Crystal record: Fr2TaOCl5 (I4mm)

The starting structure is a guess, made by putting other elements into another crystal's structure, with its cell estimated from like compounds, by learned potentials and a fit to DFT's volumes.

Our DFT code relaxed the cell in HSE06, with our DFT code's soft PAW datasets, plane waves to 480 eV, Gaussian smearing of 0.02 eV. A copy was also relaxed with r2SCAN (our DFT code) and the machine-learned potential PET-MAD-S 1.6.

Computing times, on virtual CPUs of a shared Intel Xeon server
Method | k-points | One run
HSE06 (our DFT code) | 5×5×5 | 1.7 min on 6 CPUs
HSE06 (VASP) | 2×2×2 | not given
r2SCAN (our DFT code) | 5×5×5 | 2.5 min on 1 CPU
r2SCAN+D3(BJ)-ATM (our DFT code) | 5×5×5 | 1.9 min on 2 CPUs
HISS (our DFT code) | 2×2×2 | 87 s on 1 CPU
PET-MAD-S 1.6 | n/a | under 1 s on 1 CPU
One run is the wall time to compute the 9-atom cell from scratch, at fixed geometry with those k-points, plus any analysis of its bands, orbitals and charges, which differs between methods. Semilocal runs correct the energies, forces and stresses of HSE06 (VASP) and HISS (our DFT code) for a coarse k-mesh, and a single run's time leaves them out.

The crystal is tetragonal (I4mm). Its primitive cell in extended XYZ format, in Å:
9
Lattice="-3.6544 3.6544 5.6113 3.6544 -3.6544 5.6113 3.6544 3.6544 -5.6113" pbc="T T T"
O 0 0 0.844
Cl 0 0 5.22
Cl 1.696 1.696 2.799
Cl -1.696 1.696 2.799
Cl 1.958 1.958 -2.812
Cl 1.696 -1.696 2.799
Ta 0 0 2.574
Fr 3.654 0 5.595
Fr 0 3.654 5.595

Ta has 5 Cl at 2.41 to 2.65 and 1 O at 1.73 Å.

Band gap (eV): HSE06 gives 4.17, r2SCAN gives 3.17
Formation energy (eV/atom): HSE06 gives −2.004, r2SCAN gives −2.160
Volume per atom (Å³): HSE06 gives 33.31, r2SCAN gives 31.86, PET-MAD-S 1.6 gives 30.12
Bulk modulus (GPa): PET-MAD-S 1.6 gives 15
Harmonic-mean electron mass (m_e): r2SCAN gives 1.813
Highest TO phonon at Γ (cm⁻¹): PET-MAD-S 1.6 gives 916

In HSE06 the gap is indirect; the valence edge is mainly Cl p; the conduction edge is mainly Ta d.

At 0 K, PBEsol in our DFT code finds a vibration that is very soft or unstable.